Relaxed structures: InNbCu4

In InNbCu4, every Nb atom was replaced by Sc, Zr or Sn. Each began in the structure of InNbCu4, and the atoms and the lattice relaxed within its symmetry.

InNbCu4 (F-43m), spin-polarized, relaxed in optB88-vdW (VASP) (doubtful):
{"group": "F-43m", "cell": {"a": 7.024}, "sites": [["Cu", "16e", 0.1242, 0.1242, 0.6242], ["In", "4a", 0, 0, 0], ["Nb", "4c", 0.25, 0.25, 0.25]]}

InNbCu4 (F-43m), spin-polarized, relaxed in MS0 (VASP):
{"group": "F-43m", "cell": {"a": 6.918}, "sites": [["Cu", "16e", 0.1246, 0.1246, 0.6246], ["In", "4a", 0, 0, 0], ["Nb", "4c", 0.25, 0.25, 0.25]]}

InNbCu4 (F-43m), spin-polarized, relaxed in HISS (our DFT code):
{"group": "F-43m", "cell": {"a": 7.012}, "sites": [["Cu", "16e", 0.1246, 0.1246, 0.6246], ["In", "4a", 0, 0, 0], ["Nb", "4c", 0.25, 0.25, 0.25]]}

InScCu4 (F-43m), relaxed in optB88-vdW (VASP):
{"group": "F-43m", "cell": {"a": 7.081}, "sites": [["Cu", "16e", 0.1247, 0.1247, 0.6247], ["In", "4a", 0, 0, 0], ["Sc", "4c", 0.25, 0.25, 0.25]]}

InScCu4 (F-43m), relaxed in MS0 (VASP):
{"group": "F-43m", "cell": {"a": 6.983}, "sites": [["Cu", "16e", 0.1249, 0.1249, 0.6249], ["In", "4a", 0, 0, 0], ["Sc", "4c", 0.25, 0.25, 0.25]]}

InScCu4 (F-43m), relaxed in HISS (our DFT code):
{"group": "F-43m", "cell": {"a": 7.065}, "sites": [["Cu", "16e", 0.1248, 0.1248, 0.6248], ["In", "4a", 0, 0, 0], ["Sc", "4c", 0.25, 0.25, 0.25]]}

InZrCu4 (F-43m), relaxed in optB88-vdW (VASP):
{"group": "F-43m", "cell": {"a": 7.109}, "sites": [["Cu", "16e", 0.1245, 0.1245, 0.6245], ["In", "4a", 0, 0, 0], ["Zr", "4c", 0.25, 0.25, 0.25]]}

InZrCu4 (F-43m), relaxed in MS0 (VASP):
{"group": "F-43m", "cell": {"a": 7.003}, "sites": [["Cu", "16e", 0.1247, 0.1247, 0.6247], ["In", "4a", 0, 0, 0], ["Zr", "4c", 0.25, 0.25, 0.25]]}

InZrCu4 (F-43m), relaxed in HSE06 (our DFT code):
{"group": "F-43m", "cell": {"a": 7.095}, "sites": [["Cu", "16e", 0.1245, 0.1245, 0.6245], ["In", "4a", 0, 0, 0], ["Zr", "4c", 0.25, 0.25, 0.25]]}

InZrCu4 (F-43m), relaxed in HISS (our DFT code):
{"group": "F-43m", "cell": {"a": 7.08}, "sites": [["Cu", "16e", 0.1245, 0.1245, 0.6245], ["In", "4a", 0, 0, 0], ["Zr", "4c", 0.25, 0.25, 0.25]]}

InSnCu4 (F-43m), relaxed in optB88-vdW (VASP):
{"group": "F-43m", "cell": {"a": 7.232}, "sites": [["Cu", "16e", 0.1252, 0.1252, 0.6252], ["In", "4a", 0, 0, 0], ["Sn", "4c", 0.25, 0.25, 0.25]]}

InSnCu4 (F-43m), relaxed in MS0 (VASP):
{"group": "F-43m", "cell": {"a": 7.059}, "sites": [["Cu", "16e", 0.1252, 0.1252, 0.6252], ["In", "4a", 0, 0, 0], ["Sn", "4c", 0.25, 0.25, 0.25]]}

InSnCu4 (F-43m), relaxed in HSE06 (our DFT code):
{"group": "F-43m", "cell": {"a": 7.18}, "sites": [["Cu", "16e", 0.1251, 0.1251, 0.6251], ["In", "4a", 0, 0, 0], ["Sn", "4c", 0.25, 0.25, 0.25]]}

InSnCu4 (F-43m), relaxed in HISS (our DFT code):
{"group": "F-43m", "cell": {"a": 7.155}, "sites": [["Cu", "16e", 0.1251, 0.1251, 0.6251], ["In", "4a", 0, 0, 0], ["Sn", "4c", 0.25, 0.25, 0.25]]}

InSnCu4 (F-43m), held on the lattice of InNbCu4, relaxed in r2SCAN (our DFT code):
{"group": "F-43m", "cell": {"a": 6.964}, "sites": [["Cu", "16e", 0.1252, 0.1252, 0.6252], ["In", "4a", 0, 0, 0], ["Sn", "4c", 0.25, 0.25, 0.25]]}

InSnCu4 (F-43m), held on the lattice of InNbCu4, relaxed in PBEsol (our DFT code):
{"group": "F-43m", "cell": {"a": 6.918}, "sites": [["Cu", "16e", 0.1251, 0.1251, 0.6251], ["In", "4a", 0, 0, 0], ["Sn", "4c", 0.25, 0.25, 0.25]]}

InSnCu4 (F-43m), held on the lattice of InNbCu4, relaxed in optB88-vdW (VASP):
{"group": "F-43m", "cell": {"a": 7.023}, "sites": [["Cu", "16e", 0.1252, 0.1252, 0.6252], ["In", "4a", 0, 0, 0], ["Sn", "4c", 0.25, 0.25, 0.25]]}

InSnCu4 (F-43m), held on the lattice of InNbCu4, relaxed in MS0 (VASP):
{"group": "F-43m", "cell": {"a": 6.918}, "sites": [["Cu", "16e", 0.1251, 0.1251, 0.6251], ["In", "4a", 0, 0, 0], ["Sn", "4c", 0.25, 0.25, 0.25]]}

InSnCu4 (F-43m), held on the lattice of InNbCu4, relaxed in HSE06 (our DFT code):
{"group": "F-43m", "cell": {"a": 7.023}, "sites": [["Cu", "16e", 0.1251, 0.1251, 0.6251], ["In", "4a", 0, 0, 0], ["Sn", "4c", 0.25, 0.25, 0.25]]}

InSnCu4 (F-43m), held on the lattice of InNbCu4, relaxed in HISS (our DFT code):
{"group": "F-43m", "cell": {"a": 7.012}, "sites": [["Cu", "16e", 0.1251, 0.1251, 0.6251], ["In", "4a", 0, 0, 0], ["Sn", "4c", 0.25, 0.25, 0.25]]}
